Relaxed structures from a DFT study of interstitial Cu at the prismatic stacking fault on (11-20) in ZnO (P63mc)

They can include metastable forms and reference structures, such as a clean host or a free molecule. Learned potentials proposed many of the starting structures, and made any amorphous part.

A guest at one site (CuO120Zn120, charge +1), relaxed in r2SCAN:
241
Lattice="10.4233 0 0 0 11.2085 0 -2.6058 0 24.4823" pbc="T T T"
Zn 0.009 0.932 0.693
O 3.243 0.93 0.693
Zn 5.221 0.932 0.692
O 8.456 0.931 0.697
O 0.637 4.671 0.688
Zn 2.614 4.671 0.676
O 5.85 4.672 0.687
Zn 7.827 4.67 0.686
Zn 0.009 6.538 0.69
O 3.243 6.537 0.691
Zn 5.221 6.538 0.688
O 8.455 6.537 0.695
O 0.637 10.274 0.693
Zn 2.615 10.272 0.687
O 5.849 10.274 0.691
Zn 7.827 10.273 0.69
O 0.634 1.87 2.313
Zn 2.611 1.869 2.299
O 5.847 1.871 2.31
Zn 7.824 1.869 2.305
Zn 0.004 3.737 2.297
O 3.241 3.735 2.294
Zn 5.219 3.737 2.296
O 8.451 3.736 2.308
O 0.634 7.476 2.311
Zn 2.611 7.476 2.298
O 5.845 7.476 2.307
Zn 7.823 7.475 2.303
Zn 0.005 9.343 2.305
O 3.24 9.342 2.311
Zn 5.218 9.342 2.303
O 8.452 9.342 2.313
Zn 0.001 0.938 3.922
O 3.235 0.938 3.925
Zn 5.213 0.937 3.916
O 8.447 0.939 3.932
O 0.627 4.676 3.92
Zn 2.603 4.682 3.887
O 5.841 4.677 3.917
Zn 7.818 4.678 3.91
Zn -0.001 6.544 3.92
O 3.233 6.547 3.927
Zn 5.212 6.543 3.914
O 8.445 6.544 3.93
O 0.629 10.279 3.93
Zn 2.606 10.281 3.914
O 5.84 10.279 3.926
Zn 7.818 10.281 3.917
Zn 2.599 1.881 5.521
O 5.833 1.873 5.543
Zn 7.811 1.878 5.534
Zn -0.012 3.739 5.521
O 3.231 3.745 5.509
Zn 5.21 3.74 5.52
O 8.437 3.745 5.54
O 0.62 7.477 5.55
Zn 2.595 7.494 5.522
O 5.832 7.478 5.542
Zn 7.81 7.482 5.533
Zn -0.01 9.344 5.535
Zn 5.207 9.344 5.53
O 8.438 9.349 5.547
O 0.623 1.873 5.554
O 3.228 9.357 5.55
Zn -0.022 0.929 7.149
Zn 5.205 0.932 7.141
O 0.611 4.676 7.149
Zn 2.582 4.718 7.067
O 5.824 4.677 7.147
Zn 7.798 4.692 7.135
Zn 5.194 6.539 7.139
Zn 2.585 10.302 7.138
Zn 7.803 10.292 7.144
O 8.431 0.949 7.165
O 3.225 0.953 7.16
Zn -0.019 6.544 7.154
O 3.215 6.58 7.169
O 8.43 6.557 7.167
O 0.614 10.275 7.166
O 5.826 10.276 7.16
Zn 2.576 1.905 8.726
Zn -0.034 3.722 8.745
O 3.223 3.778 8.691
O 0.615 1.858 8.792
O 5.828 1.866 8.773
Zn 7.81 1.878 8.785
Zn 5.206 3.738 8.758
O 8.423 3.747 8.76
O 0.622 7.481 8.786
Zn 2.592 7.545 8.761
O 5.812 7.478 8.772
Zn 7.792 7.494 8.773
Zn -0.019 9.349 8.781
Zn 5.205 9.349 8.772
O 3.223 9.411 8.799
O 8.431 9.358 8.776
Zn 2.499 4.821 10.15
O 0.585 4.646 10.344
Zn -0.005 0.971 10.394
Zn 5.295 0.971 10.384
O 8.447 0.994 10.395
O 5.855 4.621 10.361
Zn 7.832 4.644 10.358
Zn -0.044 6.609 10.376
O 3.242 6.631 10.385
Zn 5.236 6.575 10.366
O 8.423 6.618 10.388
O 0.64 10.222 10.393
Zn 2.591 10.227 10.408
O 5.832 10.223 10.386
Zn 7.812 10.238 10.371
O 3.267 1.145 10.456
Cu 3.334 2.798 11.316
O 3.267 4.451 12.176
Zn -0.005 4.625 12.239
Zn 5.295 4.625 12.249
O 8.447 4.602 12.238
O 0.64 6.582 12.239
Zn 2.591 6.578 12.225
O 5.832 6.581 12.246
O 3.242 10.173 12.248
O 8.423 10.186 12.245
O 0.585 0.95 12.288
O 5.855 0.974 12.272
Zn 7.832 0.952 12.275
Zn 7.812 6.566 12.262
Zn -0.044 10.195 12.256
Zn 5.236 10.23 12.267
Zn 2.499 0.775 12.482
O 0.616 3.738 13.84
Zn 7.81 3.718 13.848
O 3.223 7.394 13.834
O 0.622 9.323 13.846
O 3.223 1.818 13.941
O 8.423 1.849 13.873
Zn -0.034 1.874 13.887
Zn 5.206 1.857 13.875
Zn 2.576 3.691 13.907
O 5.828 3.73 13.86
O 8.431 7.446 13.857
Zn -0.019 7.455 13.851
Zn 5.205 7.456 13.861
Zn 2.592 9.26 13.871
O 5.812 9.326 13.861
Zn 7.792 9.31 13.86
O 0.611 0.92 15.483
O 5.824 0.919 15.486
Zn 7.799 0.903 15.498
O 3.225 4.643 15.472
O 8.43 4.647 15.467
Zn -0.022 4.667 15.483
Zn 5.205 4.664 15.492
O 0.614 6.529 15.466
Zn 2.585 6.503 15.494
O 5.826 6.528 15.473
Zn 7.803 6.512 15.489
O 3.215 10.225 15.463
O 8.43 10.248 15.466
Zn -0.019 10.261 15.478
Zn 5.194 10.266 15.493
Zn 2.583 0.878 15.565
Zn -0.012 1.856 17.111
O 3.232 1.851 17.123
Zn 5.21 1.856 17.113
O 8.437 1.851 17.093
O 0.623 3.723 17.078
Zn 2.599 3.715 17.111
O 5.833 3.723 17.09
Zn 7.811 3.718 17.099
O 3.228 7.448 17.082
Zn -0.01 7.46 17.097
Zn 5.207 7.46 17.103
O 8.438 7.455 17.086
O 0.62 9.327 17.082
Zn 2.595 9.311 17.11
O 5.832 9.326 17.091
Zn 7.81 9.322 17.1
O 0.627 0.919 18.712
Zn 2.603 0.914 18.745
O 5.841 0.919 18.717
Zn 7.818 0.918 18.723
O -1.976 4.657 18.702
Zn 0.001 4.658 18.709
O 3.235 4.658 18.706
Zn 5.213 4.659 18.718
O 0.629 6.526 18.701
Zn 2.606 6.523 18.718
O 5.841 6.525 18.708
Zn 7.818 6.524 18.716
O -1.978 10.26 18.704
Zn -0.002 10.261 18.712
O 3.234 10.257 18.704
Zn 5.213 10.262 18.719
O -1.972 1.859 20.326
Zn 0.004 1.859 20.334
O 3.242 1.861 20.337
Zn 5.219 1.859 20.337
O 0.634 3.725 20.317
Zn 2.612 3.726 20.333
O 5.847 3.725 20.325
Zn 7.824 3.726 20.328
O -1.972 7.463 20.321
Zn 0.005 7.462 20.326
O 3.24 7.462 20.32
Zn 5.218 7.462 20.331
O 0.634 9.329 20.321
Zn 2.611 9.328 20.334
O 5.845 9.328 20.326
Zn 7.823 9.329 20.331
O 0.637 0.924 21.943
O 5.85 0.924 21.947
Zn 7.827 0.926 21.948
O -1.968 4.665 21.937
Zn 0.009 4.664 21.937
O 3.244 4.666 21.939
Zn 5.221 4.664 21.943
O 0.637 6.53 21.938
Zn 2.615 6.532 21.944
O 5.849 6.53 21.942
Zn 7.827 6.532 21.944
O -1.969 10.268 21.939
Zn 0.009 10.266 21.941
O 3.243 10.268 21.94
Zn 5.221 10.267 21.945
Zn 2.614 0.925 21.955
O -1.967 1.865 23.56
Zn 0.01 1.864 23.557
O 3.245 1.866 23.562
Zn 5.223 1.864 23.561
O 0.639 3.73 23.55
Zn 2.616 3.732 23.556
O 5.851 3.73 23.558
Zn 7.828 3.732 23.555
O -1.967 7.47 23.557
Zn 0.01 7.468 23.554
O 3.244 7.47 23.555
Zn 5.222 7.468 23.558
O 0.638 9.334 23.557
Zn 2.616 9.336 23.559
O 5.85 9.335 23.56
Zn 7.828 9.336 23.559

A guest at one site (CuO120Zn120, charge +1), relaxed in r2SCAN:
241
Lattice="10.4233 0 0 0 11.2085 0 -2.6058 0 24.4823" pbc="T T T"
Zn -0.028 0.937 0.657
O 3.21 0.937 0.672
Zn 5.184 0.934 0.656
O 8.419 0.936 0.679
O 0.602 4.676 0.685
Zn 2.578 4.688 0.66
O 5.818 4.678 0.684
Zn 7.795 4.676 0.668
Zn -0.02 6.544 0.672
O 3.215 6.549 0.688
Zn 5.192 6.545 0.673
O 8.427 6.538 0.683
O 0.606 10.283 0.683
Zn 2.581 10.28 0.673
O 5.819 10.281 0.691
Zn 7.795 10.276 0.666
Zn 2.562 1.888 2.246
O 0.584 1.875 2.292
O 5.784 1.878 2.295
Zn 7.759 1.878 2.261
Zn -0.043 3.743 2.283
Zn 5.161 3.749 2.277
O 8.403 3.733 2.301
O 3.188 3.751 2.29
O 0.601 7.48 2.3
Zn 2.577 7.493 2.285
O 5.817 7.479 2.3
Zn 7.794 7.476 2.282
Zn -0.03 9.341 2.28
Zn 5.179 9.337 2.286
O 8.417 9.344 2.293
O 3.205 9.359 2.308
Zn -0.102 0.895 3.835
Zn 5.158 0.922 3.864
O 8.354 0.919 3.891
O 3.153 0.979 3.912
O 0.584 4.674 3.91
Zn 2.561 4.715 3.878
O 5.782 4.675 3.911
Zn 7.757 4.684 3.885
Zn -0.033 6.548 3.903
O 8.414 6.533 3.906
O 3.204 6.564 3.913
Zn 5.177 6.557 3.906
O 0.608 10.283 3.905
Zn 2.587 10.29 3.917
O 5.776 10.275 3.932
Zn 7.75 10.254 3.893
Zn 2.24 1.992 5.347
O 0.328 1.885 5.512
O 5.871 1.869 5.54
Zn 7.921 1.897 5.501
O 3.154 3.744 5.506
Zn -0.099 3.829 5.534
Zn 5.16 3.791 5.526
O 8.356 3.784 5.545
Zn 7.775 7.445 5.518
O 0.618 7.451 5.536
Zn 2.596 7.475 5.54
O 5.801 7.467 5.541
Zn 0.011 9.309 5.491
O 8.457 9.299 5.465
Zn 5.181 9.347 5.563
O 3.201 9.362 5.557
Cu 4.318 1.386 6.387
O 2.725 0.981 7.112
O 0.61 4.676 7.147
Zn -0.032 0.914 7.192
O 8.286 0.915 7.22
Zn 2.587 4.684 7.152
O 5.789 4.657 7.163
Zn 7.76 4.717 7.17
Zn -0.023 6.549 7.163
O 3.217 6.546 7.159
Zn 5.19 6.54 7.167
O 8.422 6.57 7.161
O 5.995 10.095 7.194
Zn 8.025 10.068 7.161
O 0.497 10.234 7.17
Zn 2.499 10.241 7.166
Zn 6.211 0.747 7.475
O 0.523 1.878 8.807
Zn 2.524 1.902 8.844
O 3.222 3.739 8.771
Zn 5.198 3.724 8.803
Zn 0.03 3.793 8.803
O 8.476 3.846 8.784
O 0.645 7.437 8.786
O 5.84 7.43 8.797
Zn 7.811 7.447 8.828
Zn 2.619 7.468 8.801
Zn 5.209 9.29 8.827
O 3.234 9.356 8.757
O 5.995 1.925 8.945
Zn 0.037 9.297 8.861
O 8.489 9.3 8.858
Zn 8.009 2.002 8.991
Zn 0.071 0.953 10.443
O 3.26 1.005 10.382
O 0.684 4.615 10.407
Zn 2.651 4.642 10.397
O 5.86 4.607 10.394
Zn 7.822 4.676 10.416
Zn 0.036 6.572 10.409
O 3.267 6.606 10.398
Zn 5.232 6.563 10.415
O 8.49 6.608 10.42
O 0.698 10.207 10.416
Zn 2.665 10.229 10.394
O 5.868 10.228 10.382
Zn 7.839 10.22 10.428
O 8.527 0.95 10.463
Zn 5.223 0.984 10.45
Zn 2.655 0.95 12.287
Zn 7.859 0.93 12.326
O 0.69 0.971 12.292
O 5.891 0.971 12.292
Zn 0.035 4.637 12.28
O 3.282 4.609 12.257
Zn 5.25 4.631 12.283
O 8.489 4.604 12.263
O 0.67 6.596 12.267
Zn 2.638 6.566 12.28
O 5.889 6.59 12.266
Zn 7.859 6.572 12.298
Zn 0.039 10.221 12.289
O 3.295 10.21 12.252
Zn 5.263 10.223 12.282
O 8.492 10.182 12.28
Zn 0.03 1.877 13.875
O 3.265 1.858 13.869
Zn 5.238 1.874 13.88
O 8.479 1.855 13.888
O 0.656 3.741 13.867
Zn 2.631 3.723 13.856
O 5.869 3.737 13.87
Zn 7.844 3.719 13.864
Zn 0.028 7.476 13.872
O 3.261 7.46 13.867
Zn 5.234 7.47 13.867
O 8.478 7.453 13.887
O 0.664 9.339 13.878
Zn 2.637 9.326 13.857
O 5.868 9.334 13.874
Zn 7.842 9.312 13.886
O 0.651 0.936 15.487
Zn 2.624 0.92 15.49
O 5.862 0.932 15.49
Zn 7.836 0.917 15.505
Zn 0.017 4.676 15.489
O 3.253 4.659 15.474
Zn 5.227 4.675 15.489
O 8.466 4.655 15.481
O 0.65 6.537 15.485
Zn 2.623 6.523 15.489
O 5.858 6.537 15.483
Zn 7.832 6.515 15.502
Zn 0.02 10.282 15.493
O 3.255 10.265 15.474
Zn 5.228 10.279 15.491
O 8.469 10.264 15.488
Zn 0.018 1.87 17.101
O 3.252 1.866 17.093
Zn 5.228 1.869 17.102
O 8.466 1.865 17.103
O 0.647 3.735 17.094
Zn 2.623 3.731 17.094
O 5.857 3.734 17.095
Zn 7.834 3.729 17.099
Zn 0.017 7.473 17.098
O 3.252 7.469 17.092
Zn 5.228 7.473 17.098
O 8.464 7.467 17.099
O 0.647 9.338 17.097
Zn 2.623 9.335 17.093
O 5.858 9.337 17.095
Zn 7.835 9.332 17.104
O 0.644 0.931 18.711
Zn 2.619 0.931 18.707
O 5.854 0.93 18.712
Zn 7.83 0.93 18.714
O -1.963 4.671 18.71
Zn 0.013 4.672 18.706
O 3.248 4.671 18.706
Zn 5.224 4.671 18.707
O 0.643 6.537 18.712
Zn 2.619 6.537 18.708
O 5.854 6.536 18.711
Zn 7.83 6.535 18.713
O -1.962 10.274 18.713
Zn 0.014 10.275 18.71
O 3.248 10.274 18.707
Zn 5.224 10.274 18.708
O -1.969 1.872 20.325
Zn 0.007 1.871 20.316
O 3.242 1.872 20.321
Zn 5.218 1.87 20.318
O 0.637 3.736 20.323
Zn 2.613 3.738 20.317
O 5.848 3.735 20.324
Zn 7.824 3.737 20.319
O -1.968 7.475 20.326
Zn 0.008 7.475 20.319
O 3.243 7.476 20.323
Zn 5.219 7.473 20.319
O 0.638 9.339 20.326
Zn 2.613 9.341 20.319
O 5.848 9.338 20.324
Zn 7.825 9.339 20.322
O 0.629 0.934 21.935
Zn 2.605 0.936 21.926
O 5.84 0.932 21.936
Zn 7.816 0.934 21.927
O -1.977 4.676 21.937
Zn -0.001 4.676 21.925
O 3.234 4.676 21.936
Zn 5.21 4.674 21.928
O 0.629 6.54 21.94
Zn 2.606 6.542 21.93
O 5.841 6.538 21.939
Zn 7.817 6.541 21.932
O -1.976 10.279 21.939
Zn 0 10.277 21.931
O 3.234 10.279 21.939
Zn 5.21 10.276 21.928
O -1.989 1.877 23.548
Zn -0.013 1.878 23.529
O 3.223 1.877 23.548
Zn 5.199 1.874 23.533
Zn 2.593 3.742 23.539
Zn 7.804 3.742 23.539
Zn -0.009 7.48 23.541
Zn 5.201 7.475 23.54
Zn 2.596 9.344 23.543
Zn 7.807 9.342 23.541
O 0.617 3.741 23.551
O 5.828 3.737 23.552
O -1.985 7.479 23.554
O 3.225 7.479 23.554
O 0.62 9.345 23.556
O 5.831 9.34 23.551

A guest at one site (CuO120Zn120, charge +1), relaxed in r2SCAN:
241
Lattice="10.4233 0 0 0 11.2085 0 -2.6058 0 24.4823" pbc="T T T"
O 2.719 0.969 0.638
Zn -0.024 0.917 0.723
O 8.289 0.902 0.75
O 0.613 4.677 0.68
Zn 2.592 4.669 0.687
O 5.79 4.656 0.696
Zn 7.763 4.699 0.71
O 3.218 6.534 0.688
Zn 5.193 6.543 0.701
Zn -0.02 6.552 0.697
O 8.422 6.557 0.692
O 5.989 10.101 0.723
Zn 8.019 10.055 0.695
O 0.496 10.235 0.698
Zn 2.5 10.226 0.697
Zn 6.208 0.755 1
O 0.504 1.877 2.347
O 3.215 3.725 2.307
Zn 5.195 3.718 2.327
Zn 0.023 3.795 2.328
O 8.469 3.828 2.322
O 0.636 7.44 2.321
O 5.831 7.433 2.331
Zn 2.611 7.456 2.321
O 3.221 9.344 2.292
Zn 5.197 9.292 2.344
Zn 2.508 1.892 2.361
Zn 7.804 7.433 2.351
Zn 0.028 9.299 2.379
O 8.476 9.289 2.393
O 5.996 1.922 2.476
Zn 8.022 1.976 2.508
O 3.23 0.95 3.918
O 5.831 4.656 3.939
O 3.237 6.543 3.938
Zn 2.638 10.272 3.943
O 5.831 10.273 3.927
Zn 0.035 0.902 4.008
Zn 5.205 0.934 3.996
O 8.484 0.897 4.024
O 0.65 4.669 3.954
Zn 2.626 4.674 3.951
Zn 7.802 4.691 3.981
Zn 0.01 6.53 3.961
Zn 5.211 6.521 3.965
O 8.457 6.538 3.963
O 0.663 10.258 3.956
Zn 7.808 10.258 3.975
O 0.656 1.867 5.584
Zn 2.63 1.874 5.578
O 5.846 1.859 5.596
Zn 7.818 1.866 5.622
Zn 0.013 3.728 5.571
O 3.251 3.738 5.556
Zn 5.226 3.728 5.576
O 8.456 3.728 5.559
O 0.643 7.468 5.563
Zn 2.618 7.478 5.567
O 5.854 7.466 5.56
Zn 7.83 7.476 5.584
Zn 0.011 9.329 5.582
O 3.254 9.344 5.553
Zn 5.229 9.331 5.574
O 8.458 9.339 5.578
Zn 0.02 0.919 7.198
O 3.252 0.934 7.178
Zn 5.223 0.912 7.209
O 8.47 0.933 7.207
O 0.646 4.661 7.175
Zn 2.62 4.681 7.176
O 5.862 4.663 7.176
Zn 7.836 4.678 7.184
Zn 0.017 6.524 7.182
O 3.253 6.544 7.17
Zn 5.227 6.525 7.181
O 8.466 6.538 7.181
O 0.648 10.265 7.18
Zn 2.621 10.279 7.177
O 5.861 10.261 7.177
Zn 7.835 10.282 7.197
O 0.663 1.862 8.796
Zn 2.635 1.878 8.809
O 5.871 1.862 8.799
Zn 7.845 1.88 8.828
Zn 0.03 3.726 8.808
O 3.266 3.743 8.781
Zn 5.24 3.728 8.807
O 8.479 3.742 8.788
O 0.661 7.463 8.785
Zn 2.635 7.479 8.803
O 5.872 7.462 8.785
Zn 7.846 7.477 8.81
Zn 0.029 9.327 8.812
O 3.266 9.345 8.783
Zn 5.24 9.325 8.81
O 8.479 9.341 8.796
Zn 0.049 0.967 10.393
O 3.29 0.988 10.392
Zn 5.258 0.967 10.397
O 8.504 0.987 10.403
O 0.686 4.613 10.391
Zn 2.654 4.635 10.384
O 5.896 4.612 10.391
Zn 7.865 4.636 10.389
Zn 0.048 6.573 10.387
O 3.29 6.595 10.389
Zn 5.259 6.572 10.387
O 8.503 6.594 10.394
O 0.686 10.214 10.394
Zn 2.654 10.236 10.386
O 5.896 10.214 10.393
Zn 7.865 10.236 10.394
O 0.683 0.99 12.257
Zn 2.651 0.964 12.26
O 5.894 0.987 12.259
Zn 7.862 0.962 12.266
Zn 0.044 4.638 12.258
O 3.287 4.611 12.251
Zn 5.256 4.637 12.259
O 8.499 4.611 12.254
O 0.682 6.598 12.253
Zn 2.651 6.571 12.258
O 5.893 6.597 12.253
Zn 7.862 6.57 12.261
Zn 0.045 10.239 12.262
O 3.287 10.213 12.253
Zn 5.256 10.236 12.26
O 8.5 10.212 12.259
Zn 0.02 1.881 13.836
Zn 5.231 1.879 13.839
Zn 2.626 3.727 13.837
Zn 7.837 3.726 13.839
Zn 0.02 7.483 13.839
Zn 5.231 7.481 13.839
Zn 2.626 9.329 13.84
Zn 7.837 9.327 13.843
O 3.257 1.862 13.857
O 8.47 1.862 13.861
O 0.652 3.745 13.858
O 5.863 3.743 13.859
O 3.257 7.464 13.858
O 8.47 7.463 13.861
O 0.653 9.347 13.862
O 5.863 9.345 13.861
O 0.633 0.94 15.464
Zn 2.606 0.923 15.459
O 5.844 0.938 15.466
Zn 7.817 0.922 15.461
Zn 0 4.685 15.459
O 3.238 4.666 15.466
Zn 5.212 4.683 15.462
O 8.45 4.666 15.467
O 0.633 6.546 15.469
Zn 2.607 6.529 15.464
O 5.845 6.544 15.468
Zn 7.818 6.528 15.465
Zn 0.002 10.287 15.464
O 3.238 10.269 15.47
Zn 5.212 10.285 15.462
O 8.451 10.269 15.469
Zn -0.011 1.879 17.058
O 3.225 1.871 17.077
Zn 5.201 1.874 17.063
O 8.436 1.871 17.076
O 0.619 3.742 17.079
Zn 2.596 3.736 17.069
O 5.83 3.738 17.081
Zn 7.806 3.736 17.069
Zn -0.007 7.481 17.07
O 3.227 7.473 17.082
Zn 5.204 7.476 17.07
O 8.44 7.472 17.082
O 0.622 9.345 17.084
Zn 2.598 9.337 17.073
O 5.833 9.341 17.08
Zn 7.809 9.336 17.07
O 0.606 0.936 18.682
Zn 2.58 0.93 18.668
O 5.814 0.934 18.691
Zn 7.79 0.933 18.669
Zn -0.027 4.687 18.672
O 3.214 4.673 18.696
Zn 5.19 4.674 18.681
O 8.421 4.672 18.697
O 0.611 6.548 18.699
Zn 2.587 6.54 18.685
O 5.823 6.536 18.695
Zn 7.799 6.539 18.684
Zn -0.023 10.278 18.685
O 3.214 10.277 18.703
Zn 5.191 10.274 18.679
O 8.424 10.279 18.695
O -2.021 1.871 20.304
Zn -0.043 1.885 20.257
O 3.179 1.874 20.307
Zn 5.155 1.875 20.274
O 0.583 3.747 20.301
Zn 2.556 3.745 20.29
O 5.798 3.73 20.314
Zn 7.775 3.74 20.296
O -2.004 7.476 20.312
Zn -0.028 7.489 20.297
O 3.212 7.475 20.312
Zn 5.189 7.472 20.295
Zn 2.574 9.333 20.298
O 5.812 9.34 20.306
Zn 7.789 9.337 20.292
O 0.6 9.356 20.319
Zn 7.715 0.892 21.846
Zn 2.553 0.918 21.876
O 5.748 0.913 21.903
O 0.548 0.974 21.921
O -2.021 4.67 21.923
Zn -0.044 4.71 21.89
O 3.177 4.671 21.924
Zn 5.152 4.679 21.899
O 5.809 6.528 21.918
Zn 7.786 6.545 21.916
O 0.599 6.559 21.924
Zn 2.572 6.554 21.918
Zn 5.145 10.248 21.907
O -1.998 10.279 21.918
Zn -0.019 10.285 21.929
O 3.171 10.271 21.944
Zn -0.368 1.987 23.353
O -2.278 1.885 23.521
Zn 5.317 1.891 23.513
O 0.549 3.737 23.516
Zn 2.555 3.789 23.54
Zn 7.719 3.829 23.549
O -1.988 7.449 23.547
Zn 5.17 7.436 23.532
O 5.848 9.292 23.478
Zn 7.826 9.307 23.503
O 3.264 1.865 23.554
O 5.751 3.777 23.558
Zn -0.01 7.467 23.552
O 3.197 7.464 23.552
Zn 2.575 9.343 23.573
O 0.595 9.354 23.566
Cu 1.706 1.38 24.395

A guest at one site (CuO120Zn120, charge +1), relaxed in r2SCAN:
241
Lattice="10.4233 0 0 0 11.2085 0 -2.6058 0 24.4823" pbc="T T T"
Zn 10.304 0.907 0.617
Zn 2.52 4.893 0.575
O 3.23 6.688 0.638
O 3.19 0.9 0.666
Zn 5.284 0.908 0.689
O 8.347 0.93 0.674
O 0.58 4.689 0.682
O 5.874 4.708 0.654
Zn 7.847 4.692 0.672
Zn -0.033 6.581 0.685
Zn 5.207 6.562 0.676
O 8.427 6.569 0.69
Zn 2.563 10.179 0.659
O 5.8 10.25 0.7
Zn 7.783 10.246 0.693
O 0.598 10.28 0.699
Cu 3.362 2.619 1.318
O 3.374 4.162 2.247
O 0.403 1.778 2.336
O 5.817 1.894 2.323
Zn 7.813 1.875 2.319
Zn -0.004 3.731 2.301
O 8.432 3.745 2.309
Zn 5.371 3.844 2.339
O 0.622 7.475 2.312
Zn 2.6 7.47 2.326
O 5.815 7.466 2.32
Zn 7.794 7.468 2.323
Zn -0.033 9.333 2.323
Zn 5.179 9.324 2.325
O 8.418 9.344 2.32
O 3.193 9.367 2.326
Zn 2.156 1.176 2.577
Zn 5.208 0.932 3.934
O 0.626 4.646 3.918
Zn 0.005 6.529 3.931
O 8.455 6.55 3.93
Zn 7.755 10.238 3.947
O 0.615 10.273 3.937
O 5.786 10.256 3.942
O 8.323 0.919 3.96
Zn 2.598 4.7 3.957
O 5.881 4.7 3.99
Zn 7.858 4.681 3.958
O 3.221 6.579 3.956
Zn 5.198 6.551 3.957
Zn 2.592 10.104 4.049
O 3.222 0.797 4.054
Zn -0.173 0.875 4.059
O 3.218 3.723 5.536
O 0.613 1.846 5.555
Zn 2.59 1.863 5.614
O 5.79 1.861 5.561
Zn 7.759 1.883 5.597
Zn 0 3.723 5.559
Zn 5.2 3.737 5.572
O 8.45 3.724 5.562
Zn 2.591 7.427 5.614
O 0.618 7.454 5.554
O 5.846 7.463 5.569
Zn 7.82 7.463 5.565
Zn -0.019 9.313 5.577
O 3.241 9.281 5.649
Zn 5.218 9.323 5.593
O 8.433 9.34 5.555
Zn -0.011 0.915 7.198
O 3.225 0.929 7.203
Zn 5.199 0.914 7.193
O 8.44 0.939 7.173
O 0.634 4.648 7.164
O 5.843 4.65 7.179
Zn 2.607 4.653 7.186
Zn 7.817 4.673 7.181
Zn -0.003 6.51 7.182
O 3.246 6.507 7.2
Zn 5.222 6.516 7.187
O 8.449 6.535 7.172
O 0.621 10.26 7.169
Zn 2.594 10.278 7.225
O 5.844 10.267 7.186
Zn 7.817 10.281 7.184
O 0.643 1.856 8.788
Zn 2.616 1.871 8.836
O 5.858 1.853 8.789
Zn 7.831 1.873 8.815
Zn 0.014 3.723 8.807
O 3.254 3.729 8.79
Zn 5.229 3.719 8.816
O 8.464 3.738 8.784
O 0.65 7.456 8.777
Zn 2.624 7.468 8.818
O 5.862 7.459 8.787
Zn 7.835 7.476 8.806
Zn 0.014 9.32 8.812
O 3.254 9.333 8.809
Zn 5.229 9.323 8.818
O 8.465 9.342 8.784
Zn 0.037 0.962 10.394
O 3.284 0.981 10.404
Zn 5.253 0.962 10.395
O 8.493 0.985 10.391
O 0.679 4.609 10.385
Zn 2.648 4.631 10.392
O 5.89 4.608 10.394
Zn 7.858 4.632 10.389
Zn 0.041 6.569 10.387
O 3.286 6.587 10.398
Zn 5.255 6.569 10.393
O 8.496 6.592 10.389
O 0.676 10.21 10.39
Zn 2.645 10.228 10.409
O 5.89 10.21 10.398
Zn 7.858 10.232 10.391
O 0.681 6.594 12.249
O 0.68 0.987 12.253
Zn 2.649 0.962 12.273
O 5.892 0.99 12.257
Zn 7.86 0.962 12.264
Zn 0.044 4.635 12.258
O 3.286 4.605 12.255
Zn 5.255 4.635 12.265
O 8.499 4.609 12.251
Zn 2.65 6.565 12.267
O 5.893 6.594 12.255
Zn 7.862 6.568 12.261
Zn 0.042 10.237 12.263
O 3.287 10.211 12.266
Zn 5.256 10.238 12.269
O 8.497 10.211 12.254
Zn 0.023 1.878 13.839
Zn 5.236 1.879 13.845
Zn 2.63 3.724 13.846
Zn 7.842 3.726 13.842
Zn 0.024 7.48 13.838
Zn 5.237 7.481 13.844
Zn 7.842 9.328 13.846
O 3.263 1.861 13.864
O 8.473 1.86 13.858
O 0.656 3.742 13.855
O 5.868 3.743 13.862
O 3.263 7.462 13.861
O 8.474 7.463 13.858
O 0.656 9.344 13.858
Zn 2.63 9.325 13.853
O 5.868 9.346 13.865
O 0.643 0.94 15.463
Zn 2.618 0.923 15.472
O 5.854 0.941 15.471
Zn 7.828 0.925 15.468
Zn 0.011 4.683 15.462
O 3.249 4.665 15.468
Zn 5.223 4.683 15.469
O 8.46 4.666 15.467
O 0.644 6.545 15.464
Zn 2.618 6.527 15.471
O 5.855 6.546 15.471
Zn 7.829 6.529 15.469
Zn 0.011 10.287 15.464
O 3.249 10.27 15.472
Zn 5.223 10.287 15.472
O 8.46 10.271 15.469
Zn 0.006 1.878 17.063
O 3.243 1.872 17.082
Zn 5.219 1.877 17.075
O 8.454 1.872 17.08
O 0.637 3.741 17.076
Zn 2.614 3.736 17.076
O 5.848 3.742 17.085
Zn 7.824 3.738 17.075
Zn 0.007 7.481 17.066
O 3.244 7.475 17.081
Zn 5.22 7.481 17.077
O 8.454 7.476 17.082
O 0.638 9.345 17.077
Zn 2.614 9.34 17.079
O 5.849 9.346 17.087
Zn 7.824 9.341 17.077
O 0.63 0.938 18.685
Zn 2.607 0.937 18.687
O 5.84 0.94 18.7
Zn 7.814 0.939 18.684
O -1.977 4.679 18.697
Zn -0.001 4.683 18.674
O 3.236 4.678 18.696
Zn 5.213 4.681 18.688
O 0.632 6.545 18.688
Zn 2.609 6.544 18.689
O 5.842 6.546 18.702
Zn 7.817 6.545 18.689
O -1.978 10.282 18.701
Zn -0.002 10.283 18.676
O 3.236 10.282 18.699
Zn 5.212 10.282 18.692
O -1.988 1.881 20.311
Zn -0.013 1.888 20.266
O 3.222 1.879 20.312
Zn 5.198 1.882 20.295
O 0.622 3.747 20.3
Zn 2.6 3.746 20.299
O 5.831 3.745 20.316
Zn 7.805 3.749 20.3
O -1.983 7.482 20.315
Zn -0.007 7.487 20.281
O 3.229 7.484 20.312
Zn 5.206 7.481 20.305
Zn 2.601 9.348 20.303
O 5.832 9.348 20.32
Zn 7.807 9.346 20.302
O 0.622 9.351 20.303
Zn 2.589 0.946 21.913
O 5.806 0.945 21.929
Zn 7.774 0.939 21.894
O 0.609 0.956 21.901
O -1.987 4.681 21.93
Zn -0.012 4.697 21.885
O 3.215 4.678 21.928
Zn 5.192 4.683 21.916
Zn 2.599 6.549 21.917
O 5.827 6.546 21.933
Zn 7.8 6.548 21.917
O 0.619 6.556 21.911
O -2 10.29 21.933
Zn -0.026 10.302 21.882
O 3.216 10.292 21.929
Zn 5.192 10.283 21.921
Zn -0.086 1.89 23.438
O -2.034 1.87 23.544
Zn 5.167 1.888 23.523
O 5.82 3.741 23.539
O 0.595 3.768 23.543
Zn 2.593 3.764 23.544
Zn 7.788 3.753 23.528
O -1.999 7.488 23.544
Zn -0.026 7.534 23.473
O 3.22 7.488 23.538
Zn 5.194 7.481 23.537
Zn 2.594 9.346 23.527
O 0.615 9.391 23.511
Zn 7.786 9.35 23.533
O 3.185 1.879 23.554
O 5.815 9.354 23.552
